Relaxed structures from a DFT study of these cases:
- Mo(CO)6 adsorbed on a full inhibitor layer of 2,2,6,6-tetramethyl-3,5-heptanedione (enol) (bound by Hthd + OH* → C11H19O2* + H2O; 1.8 per nm²) on amorphous Al2O3 with 7.2 OH per nm²
- the reaction [C11H19O2]* + Mo(CO)6 → [C11H19O2]Mo(CO)5* + CO at a full inhibitor layer of 2,2,6,6-tetramethyl-3,5-heptanedione (enol) (bound by Hthd + OH* → C11H19O2* + H2O; 1.8 per nm²) on amorphous Al2O3 with 7.2 OH per nm²
- the reaction Mo(CO)6 → Mo(CO)5* + CO at a full inhibitor layer of 2,2,6,6-tetramethyl-3,5-heptanedione (enol) (bound by Hthd + OH* → C11H19O2* + H2O; 1.8 per nm²) on amorphous Al2O3 with 7.2 OH per nm²
- Mo(CO)6 adsorbed on a full inhibitor layer of 2,2,6,6-tetramethyl-3,5-heptanedione (enol) (bound by Hthd + OH* → C11H19O2* + H2O; 1.8 per nm²), less one molecule per cell, on amorphous Al2O3 with 7.2 OH per nm²
- the reaction Mo(CO)6 → Mo(CO)5* + CO at a full inhibitor layer of 2,2,6,6-tetramethyl-3,5-heptanedione (enol) (bound by Hthd + OH* → C11H19O2* + H2O; 1.8 per nm²), less one molecule per cell, on amorphous Al2O3 with 7.2 OH per nm²
- the reaction [C11H19O2]* + Mo(CO)6 → [C11H19O2]Mo(CO)5* + CO at a full inhibitor layer of 2,2,6,6-tetramethyl-3,5-heptanedione (enol) (bound by Hthd + OH* → C11H19O2* + H2O; 1.8 per nm²), less one molecule per cell, on amorphous Al2O3 with 7.2 OH per nm²

They can include metastable forms and reference structures, such as a clean host or a free molecule. Learned potentials proposed many of the starting structures, and made any amorphous part.

A slab (Al36C16H32MoO67), relaxed in r2SCAN+rVV10 with the first 52 atoms held:
152
Lattice="10.3634 0 0 -0.0736 10.699 0 0 0 30" pbc="T T F"
H 0.559 4.656 6
H 9.607 0.713 6.199
H 5.632 10.403 6.731
O 0.467 5.129 6.829
O 9.748 10.666 6.761
H 9.216 6.821 7.071
O 5.081 10.394 7.52
H 5.85 3.325 7.611
H 1.074 0.032 7.696
O 8.667 6.339 7.703
O 9.895 2.857 7.856
O 7.309 9.059 7.923
O 7.394 1.112 8.008
O 5.21 2.731 8.013
O 2.407 3.369 8.13
Al 9.449 4.684 8.081
Al 1.776 5.05 8.104
O 2.843 6.349 8.106
Al 8.641 10.293 8.097
O 1.708 0.529 8.281
Al 1.059 2.227 8.485
Al 5.694 1.061 8.626
O 7.882 4.029 8.639
O 9.609 8.793 8.656
Al 8.473 2.212 8.85
Al 5.698 9.097 8.78
Al 8.071 7.672 8.858
O 3.776 9.044 9.201
Al 3.864 3.176 9.336
O 0.419 4.942 9.326
O 9.387 0.712 9.424
Al 3.141 7.388 9.432
O 4.031 1.361 9.509
O 6.329 7.542 9.528
Al 2.936 10.63 9.5
O 5.972 10.427 9.972
Al 6.879 4.149 10.114
O 0.801 2.328 10.245
O 5.134 4.168 10.174
Al 10.305 8.272 10.16
O 1.593 7.613 10.329
O 9.011 7.104 10.36
O 7.605 2.534 10.503
O 2.728 4.054 10.619
Al 0.226 0.58 10.739
O 4.096 6.629 10.674
Al 0.954 4.024 10.781
O 1.936 10.629 10.955
O 7.274 5.504 11.122
Al 5.875 6.843 11.183
O 9.971 9.604 11.252
Al 4.009 4.947 11.604
Al 5.896 10.113 11.639
Al 8.883 5.936 11.713
O 10.054 4.58 11.934
Al 8.02 1.822 12.089
Al 1.988 7.27 12.084
O 9.731 1.298 12.21
O 6.4 8.445 12.188
O 4.403 10.497 12.524
O 6.882 0.556 12.584
O 2.489 5.657 12.567
O 5.235 5.971 12.613
O 4.544 3.548 12.741
O 0.272 7.441 12.671
Al 2.554 10.408 12.694
Al 10.104 9.141 12.894
O 2.722 8.548 13.074
O 7.655 3.141 13.16
O 2.376 1.39 13.371
O 8.633 5.935 13.543
O 0.853 10.256 13.578
Al 0.365 1.251 13.733
Al 3.54 2.586 13.836
Al 6.039 3.34 13.755
Al 9.692 4.36 13.813
Al 7.089 8.496 13.867
Al 5.398 0.235 14.027
O 8.839 8.673 13.993
O 0.44 2.991 14.084
Al 2.306 5.345 14.308
Al 5.165 6.129 14.313
O 5.117 1.902 14.496
H 1.3 3.269 14.536
Al 9.989 7.035 14.459
O 0.596 5.539 14.551
O 2.752 3.772 14.817
O 6.509 7.149 14.797
O 6.65 9.981 14.788
O 6.074 4.704 14.891
O 3.522 6.585 14.859
Al 2.883 8.315 14.925
O 9.368 1.086 14.966
O 3.94 9.898 14.969
Al 7.658 5.623 15.206
O 0.996 8.102 15.223
O 8.708 4.114 15.354
Al 8.115 10.636 15.596
H 0.603 8.862 15.675
O 8.928 6.753 15.94
H 3.916 10.127 15.908
Al 8.995 2.586 16.205
H 2.536 1.303 16.255
H 8.678 7.6 16.361
O 7.585 1.396 16.501
O 8.738 9.414 16.691
O 3.023 8.388 16.79
O 0.296 2.265 16.89
H 3.302 2.635 17.114
H 2.155 8.121 17.103
H 6.962 1.486 17.223
C 2.969 1.602 17.211
O 6.688 5.927 17.277
H 3.843 0.977 17.417
H 0.807 10.498 17.382
C 5.802 6.615 17.587
H 8.762 9.634 17.624
O 8.485 3.349 17.872
C 0.715 2.262 18.106
C 1.958 1.424 18.345
O 2.684 4.888 18.318
C 1.35 10.68 18.313
C 3.253 5.876 18.391
C 5.424 9.341 18.441
H 2.191 9.991 18.362
O 6.07 10.294 18.443
Mo 4.331 7.626 18.488
C 9.094 3.37 18.988
H 8.362 5.927 19.045
H 6.474 4.145 19.07
C 0.015 2.837 19.157
H 0.683 10.485 19.157
C 2.639 1.681 19.688
H 3.521 1.041 19.768
H 2.967 2.718 19.779
C 3.039 8.367 19.92
C 6.862 3.784 20.021
C 8.682 5.544 20.014
H 6.65 2.713 20.092
H 0.457 2.835 20.137
C 8.368 4.041 20.145
H 9.757 5.718 20.113
C 5.26 7.088 20.127
H 1.99 1.442 20.531
H 6.336 4.288 20.831
H 8.167 6.096 20.801
O 2.46 8.658 20.864
O 5.755 6.812 21.133
C 8.846 3.552 21.514
H 8.749 2.469 21.612
H 9.883 3.828 21.712
H 8.234 4.018 22.289

A slab (Al36C11H32O62), relaxed in r2SCAN+rVV10 with the first 52 atoms held:
141
Lattice="10.3634 0 0 -0.0736 10.699 0 0 0 30" pbc="T T F"
H 0.559 4.656 6
H 9.607 0.713 6.199
H 5.632 10.403 6.731
O 0.467 5.129 6.829
O 9.748 10.666 6.761
H 9.216 6.821 7.071
O 5.081 10.394 7.52
H 5.85 3.325 7.611
H 1.074 0.032 7.696
O 8.667 6.339 7.703
O 9.895 2.857 7.856
O 7.309 9.059 7.923
O 7.394 1.112 8.008
O 5.21 2.731 8.013
O 2.407 3.369 8.13
Al 9.449 4.684 8.081
Al 1.776 5.05 8.104
O 2.843 6.349 8.106
Al 8.641 10.293 8.097
O 1.708 0.529 8.281
Al 1.059 2.227 8.485
Al 5.694 1.061 8.626
O 7.882 4.029 8.639
O 9.609 8.793 8.656
Al 8.473 2.212 8.85
Al 5.698 9.097 8.78
Al 8.071 7.672 8.858
O 3.776 9.044 9.201
Al 3.864 3.176 9.336
O 0.419 4.942 9.326
O 9.387 0.712 9.424
Al 3.141 7.388 9.432
O 4.031 1.361 9.509
O 6.329 7.542 9.528
Al 2.936 10.63 9.5
O 5.972 10.427 9.972
Al 6.879 4.149 10.114
O 0.801 2.328 10.245
O 5.134 4.168 10.174
Al 10.305 8.272 10.16
O 1.593 7.613 10.329
O 9.011 7.104 10.36
O 7.605 2.534 10.503
O 2.728 4.054 10.619
Al 0.226 0.58 10.739
O 4.096 6.629 10.674
Al 0.954 4.024 10.781
O 1.936 10.629 10.955
O 7.274 5.504 11.122
Al 5.875 6.843 11.183
O 9.971 9.604 11.252
Al 4.009 4.947 11.604
Al 5.899 10.115 11.639
Al 8.886 5.932 11.693
O 10.055 4.576 11.928
Al 8.015 1.819 12.085
Al 1.989 7.282 12.09
O 9.728 1.303 12.215
O 6.394 8.437 12.181
O 4.402 10.51 12.499
O 6.895 0.549 12.578
O 2.488 5.665 12.571
O 5.236 5.975 12.629
O 4.535 3.558 12.741
O 0.27 7.448 12.685
Al 2.558 10.407 12.698
Al 10.099 9.148 12.903
O 7.626 3.143 13.143
O 2.722 8.55 13.082
O 2.371 1.402 13.353
O 8.641 5.946 13.51
O 0.86 10.258 13.56
Al 0.377 1.241 13.732
Al 3.532 2.588 13.825
Al 6.023 3.343 13.754
Al 9.726 4.352 13.788
Al 7.068 8.488 13.86
Al 5.363 0.233 14.031
O 8.819 8.698 14.006
O 0.449 2.978 14.081
Al 2.304 5.365 14.313
Al 5.146 6.137 14.337
O 5.111 1.914 14.493
H 1.312 3.266 14.52
O 0.586 5.521 14.544
Al 9.998 7.035 14.464
O 2.746 3.779 14.812
O 6.52 7.13 14.808
O 6.62 9.965 14.764
O 6.072 4.706 14.917
O 3.513 6.591 14.891
O 3.905 9.992 14.92
O 9.389 1.064 14.99
Al 2.859 8.354 14.956
Al 7.675 5.607 15.074
O 0.99 8.065 15.2
O 8.706 4.099 15.29
Al 8.123 10.572 15.547
O 8.888 6.717 15.935
H 3.922 10.086 15.888
H 0.771 8.483 16.042
Al 8.912 2.554 16.15
H 8.611 7.58 16.312
O 7.539 1.335 16.433
H 2.647 1.904 16.448
O 3.042 8.628 16.717
O 8.642 9.354 16.703
H 6.798 1.504 17.014
O 0.174 2.394 16.986
H 2.972 4.325 17.103
H 2.952 7.874 17.299
C 2.667 1.638 17.504
H 2.111 0.709 17.637
H 8.524 9.552 17.633
O 8.219 3.383 17.727
H 3.706 1.457 17.795
C 0.655 3.071 17.961
H 6.432 5.051 18.007
H 7.494 6.475 18.027
C 2.952 4.041 18.155
C 2.101 2.775 18.355
H 3.979 3.834 18.468
C 8.878 4.089 18.559
C 7 5.726 18.649
C 10.268 4.004 18.683
H 2.579 4.877 18.75
H 6.3 6.244 19.308
H 0.402 4.586 19.44
C 8.027 4.952 19.489
H 9.453 6.586 19.663
C 2.142 2.362 19.836
H 6.663 3.298 19.86
H 1.515 1.487 20.019
H 3.169 2.105 20.107
C 8.853 5.94 20.309
C 7.284 3.989 20.431
H 1.81 3.166 20.494
H 8.183 6.575 20.893
H 7.987 3.409 21.033
H 9.52 5.435 21.01
H 6.641 4.557 21.107

A slab (Al36C17H32MoO68), relaxed in r2SCAN+rVV10 with the first 52 atoms held:
154
Lattice="10.3634 0 0 -0.0736 10.699 0 0 0 30" pbc="T T F"
H 0.559 4.656 6
H 9.607 0.713 6.199
H 5.632 10.403 6.731
O 0.467 5.129 6.829
O 9.748 10.666 6.761
H 9.216 6.821 7.071
O 5.081 10.394 7.52
H 5.85 3.325 7.611
H 1.074 0.032 7.696
O 8.667 6.339 7.703
O 9.895 2.857 7.856
O 7.309 9.059 7.923
O 7.394 1.112 8.008
O 5.21 2.731 8.013
O 2.407 3.369 8.13
Al 9.449 4.684 8.081
Al 1.776 5.05 8.104
O 2.843 6.349 8.106
Al 8.641 10.293 8.097
O 1.708 0.529 8.281
Al 1.059 2.227 8.485
Al 5.694 1.061 8.626
O 7.882 4.029 8.639
O 9.609 8.793 8.656
Al 8.473 2.212 8.85
Al 5.698 9.097 8.78
Al 8.071 7.672 8.858
O 3.776 9.044 9.201
Al 3.864 3.176 9.336
O 0.419 4.942 9.326
O 9.387 0.712 9.424
Al 3.141 7.388 9.432
O 4.031 1.361 9.509
O 6.329 7.542 9.528
Al 2.936 10.63 9.5
O 5.972 10.427 9.972
Al 6.879 4.149 10.114
O 0.801 2.328 10.245
O 5.134 4.168 10.174
Al 10.305 8.272 10.16
O 1.593 7.613 10.329
O 9.011 7.104 10.36
O 7.605 2.534 10.503
O 2.728 4.054 10.619
Al 0.226 0.58 10.739
O 4.096 6.629 10.674
Al 0.954 4.024 10.781
O 1.936 10.629 10.955
O 7.274 5.504 11.122
Al 5.875 6.843 11.183
O 9.971 9.604 11.252
Al 4.009 4.947 11.604
Al 8.892 5.934 11.701
Al 5.888 10.132 11.652
O 10.05 4.536 11.953
Al 8.03 1.81 12.081
Al 1.99 7.266 12.081
O 9.761 1.33 12.222
O 6.358 8.445 12.185
O 4.387 10.525 12.54
O 6.927 0.542 12.552
O 2.471 5.645 12.56
O 5.231 5.966 12.613
O 0.266 7.415 12.656
Al 2.542 10.38 12.688
O 4.519 3.558 12.768
Al 10.084 9.116 12.893
O 2.734 8.524 13.073
O 7.662 3.095 13.213
O 2.297 1.411 13.334
O 8.602 5.916 13.509
O 0.874 10.207 13.533
Al 0.401 1.187 13.727
Al 3.489 2.576 13.816
Al 6.019 3.302 13.788
Al 9.651 4.352 13.806
Al 7.054 8.499 13.86
O 8.803 8.599 13.939
Al 5.287 0.195 14.113
Al 2.256 5.347 14.298
Al 5.129 6.124 14.316
O 0.267 2.894 14.397
Al 9.95 7.029 14.445
O 5.049 1.894 14.497
O 0.536 5.495 14.519
H 1.238 3.248 14.673
O 2.583 3.717 14.767
O 6.479 7.14 14.798
O 6.608 9.981 14.771
O 6.048 4.7 14.892
O 3.491 6.539 14.874
O 9.425 0.882 14.97
Al 2.833 8.302 14.951
O 3.868 9.938 14.979
Al 7.629 5.637 15.113
O 0.975 8.021 15.169
O 8.65 4.156 15.362
Al 8.007 10.65 15.671
Al 9.086 2.499 15.789
O 8.862 6.756 15.93
H 3.914 9.975 15.954
H 0.9 8.187 16.119
O 7.549 1.59 16.275
H 8.575 7.617 16.31
O 2.933 8.497 16.729
O 8.432 9.38 16.773
H 2.125 2.57 16.97
H 1.418 5.08 16.95
H 7.16 1.919 17.105
O 9.945 2.582 17.339
H 6.923 6.231 17.33
H 3.156 7.74 17.271
H 5.712 4.911 17.47
H 9.056 9.559 17.479
O 5.4 10.268 17.699
C 1.677 5.047 18.011
C 6.196 5.742 17.986
C 2.153 2.584 18.059
H 2.759 5.178 18.114
H 5.447 6.5 18.228
C 10.166 3.459 18.26
H 1.852 1.604 18.432
H 3.187 2.766 18.363
C 6.061 0.152 18.498
O 7.169 3.015 18.546
H 1.178 5.882 18.506
C 1.267 3.694 18.63
C 7.781 4.088 18.866
C 9.182 4.234 18.867
H 8.394 6.86 19.163
O 9.775 10.597 19.213
C 6.895 5.276 19.275
C 8.848 0.435 19.413
H 9.56 5.072 19.433
C 3.604 8.389 19.708
H 5.199 4.036 19.816
C 7.659 6.46 19.866
Mo 7.038 1.172 19.957
H 6.955 7.261 20.096
C 1.448 3.744 20.152
O 3.484 9.412 20.161
C 5.811 4.821 20.257
H 2.501 3.922 20.383
H 5.165 5.669 20.496
H 1.161 2.797 20.613
H 0.865 4.54 20.616
C 5.201 1.644 20.744
H 8.166 6.196 20.796
C 6.838 10.293 21.097
H 6.24 4.45 21.19
O 4.188 1.775 21.261
C 7.973 2.206 21.471
O 6.759 9.357 21.77
O 8.492 2.744 22.336

A slab (Al36C16H32MoO67), relaxed in r2SCAN+rVV10 with the first 52 atoms held:
152
Lattice="10.3634 0 0 -0.0736 10.699 0 0 0 30" pbc="T T F"
H 0.559 4.656 6
H 9.607 0.713 6.199
H 5.632 10.403 6.731
O 0.467 5.129 6.829
O 9.748 10.666 6.761
H 9.216 6.821 7.071
O 5.081 10.394 7.52
H 5.85 3.325 7.611
H 1.074 0.032 7.696
O 8.667 6.339 7.703
O 9.895 2.857 7.856
O 7.309 9.059 7.923
O 7.394 1.112 8.008
O 5.21 2.731 8.013
O 2.407 3.369 8.13
Al 9.449 4.684 8.081
Al 1.776 5.05 8.104
O 2.843 6.349 8.106
Al 8.641 10.293 8.097
O 1.708 0.529 8.281
Al 1.059 2.227 8.485
Al 5.694 1.061 8.626
O 7.882 4.029 8.639
O 9.609 8.793 8.656
Al 8.473 2.212 8.85
Al 5.698 9.097 8.78
Al 8.071 7.672 8.858
O 3.776 9.044 9.201
Al 3.864 3.176 9.336
O 0.419 4.942 9.326
O 9.387 0.712 9.424
Al 3.141 7.388 9.432
O 4.031 1.361 9.509
O 6.329 7.542 9.528
Al 2.936 10.63 9.5
O 5.972 10.427 9.972
Al 6.879 4.149 10.114
O 0.801 2.328 10.245
O 5.134 4.168 10.174
Al 10.305 8.272 10.16
O 1.593 7.613 10.329
O 9.011 7.104 10.36
O 7.605 2.534 10.503
O 2.728 4.054 10.619
Al 0.226 0.58 10.739
O 4.096 6.629 10.674
Al 0.954 4.024 10.781
O 1.936 10.629 10.955
O 7.274 5.504 11.122
Al 5.875 6.843 11.183
O 9.971 9.604 11.252
Al 4.009 4.947 11.604
Al 5.887 10.126 11.646
Al 8.892 5.934 11.702
O 10.05 4.536 11.954
Al 8.023 1.81 12.083
Al 1.99 7.266 12.082
O 9.753 1.327 12.221
O 6.363 8.445 12.185
O 4.387 10.526 12.518
O 6.907 0.548 12.563
O 2.473 5.647 12.564
O 5.233 5.967 12.614
O 0.266 7.416 12.658
Al 2.546 10.382 12.694
O 4.517 3.561 12.764
Al 10.086 9.118 12.893
O 2.731 8.526 13.071
O 7.655 3.095 13.213
O 2.292 1.418 13.328
O 8.601 5.917 13.51
O 0.874 10.208 13.538
Al 0.398 1.188 13.725
Al 3.484 2.583 13.813
Al 6.013 3.311 13.787
Al 9.654 4.355 13.808
Al 7.055 8.498 13.861
O 8.803 8.601 13.938
Al 5.31 0.215 14.078
Al 2.259 5.358 14.307
Al 5.126 6.131 14.316
O 0.266 2.894 14.395
Al 9.953 7.031 14.447
O 5.047 1.901 14.492
O 0.536 5.495 14.522
H 1.231 3.25 14.673
O 2.587 3.725 14.769
O 6.479 7.142 14.804
O 6.601 9.977 14.771
O 6.045 4.705 14.895
O 3.495 6.558 14.872
O 3.85 9.977 14.931
O 9.413 0.883 14.96
Al 2.821 8.316 14.952
Al 7.628 5.638 15.112
O 0.974 8.014 15.181
O 8.645 4.153 15.36
Al 8.004 10.643 15.668
Al 9.067 2.493 15.784
O 8.861 6.755 15.93
H 3.769 10.136 15.886
H 0.93 8.096 16.146
O 7.532 1.577 16.273
H 8.575 7.617 16.31
O 2.818 8.524 16.724
O 8.432 9.378 16.772
H 2.106 2.569 16.951
H 1.373 5.071 16.973
H 7.16 1.896 17.116
O 9.927 2.559 17.333
H 3.585 8.368 17.273
H 6.996 6.198 17.403
H 9.102 9.548 17.437
H 5.739 4.915 17.46
O 5.418 10.031 17.844
C 2.135 2.562 18.04
C 1.644 5.022 18.03
C 6.228 5.716 18.017
H 2.725 5.159 18.118
H 3.168 2.741 18.347
C 10.146 3.421 18.266
H 5.489 6.486 18.253
H 1.836 1.574 18.395
H 1.15 5.85 18.541
O 7.155 2.944 18.553
C 1.246 3.659 18.633
C 6.022 10.69 18.571
C 7.758 4.017 18.89
C 9.157 4.18 18.888
O 9.833 10.604 19.187
C 6.864 5.192 19.318
H 8.358 6.785 19.333
C 8.895 0.413 19.403
H 9.529 5.011 19.466
H 5.147 3.931 19.739
Mo 7.068 1.099 19.968
C 7.61 6.34 19.994
C 1.434 3.685 20.155
C 5.734 4.705 20.231
H 6.9 7.125 20.258
H 2.486 3.863 20.384
H 5.075 5.543 20.467
H 1.152 2.729 20.601
H 0.85 4.471 20.634
C 5.217 1.53 20.74
H 8.1 6.021 20.916
C 6.945 10.24 21.139
O 4.19 1.638 21.236
H 6.12 4.308 21.171
C 7.974 2.17 21.474
O 6.924 9.319 21.836
O 8.473 2.72 22.344
